Relaxed point defects in Ag2MgGeTe4 (I-42m)

Each is one defect in a periodic cell, named by the atoms that it adds and removes. Nearby atoms may have rearranged, and its site needn't be the most stable one. Unless it was free, the lattice is the bulk crystal's, which may come from another functional.

One Te vacancy (Ag16Ge8Mg8Te31), relaxed in r2SCAN+rVV10:
63
Lattice="-12.6301 0 0 0 -12.6301 0 18.9451 18.9451 12.6218" pbc="T T T"
Ge -3.195 -3.195 0.013
Mg 0.015 0.015 0.029
Te -4.643 -7.971 1.493
Te 1.781 -7.9 1.54
Te -1.697 -4.693 1.547
Te -7.971 -4.643 1.493
Te -4.693 -1.697 1.547
Te -7.9 1.781 1.54
Te 1.572 -1.757 1.593
Te -1.757 1.572 1.593
Ag 3.475 -0.243 2.75
Ag -0.243 3.475 2.75
Ag -3.106 -6.433 3.202
Ag 3.238 -6.238 3.223
Ag -0.153 -3.196 3.242
Ag -6.433 -3.106 3.202
Ag -3.196 -0.153 3.242
Ag -6.238 3.238 3.223
Te -4.733 -4.733 4.675
Te 1.478 -4.824 4.763
Te 4.716 -1.454 4.826
Te -1.413 -1.413 4.849
Te -4.824 1.478 4.763
Te -1.454 4.716 4.826
Te 4.906 4.906 4.825
Ge 0.311 0.311 6.061
Ge 6.441 6.441 6.248
Mg -3.073 -3.073 6.288
Ge 6.3 0.028 6.311
Ge 0.028 6.3 6.311
Mg 9.486 3.069 6.42
Mg 3.069 9.486 6.42
Mg 4.001 4.001 7.279
Te 11.128 1.354 7.815
Te 7.743 4.815 7.848
Te 4.815 7.743 7.848
Te 11.097 7.735 7.84
Te 1.354 11.128 7.815
Te 7.735 11.097 7.84
Te 4.654 1.335 7.878
Te 1.335 4.654 7.878
Ag 6.131 3.116 9.352
Ag 3.116 6.131 9.352
Ag 12.598 9.395 9.44
Ag 9.395 12.598 9.44
Ag 12.391 3.012 9.546
Ag 9.428 6.261 9.462
Ag 6.261 9.428 9.462
Ag 3.012 12.391 9.546
Te 14.363 7.947 10.99
Te 10.946 10.946 10.994
Te 14.314 14.314 10.994
Te 7.947 14.363 10.99
Te 4.64 4.64 11.112
Te 10.937 4.692 11.126
Te 7.977 7.977 11.068
Te 4.692 10.937 11.126
Mg 12.633 12.633 12.521
Mg 12.674 6.36 12.61
Ge 15.795 9.432 12.608
Ge 9.485 9.485 12.579
Mg 6.36 12.674 12.61
Ge 9.432 15.795 12.608
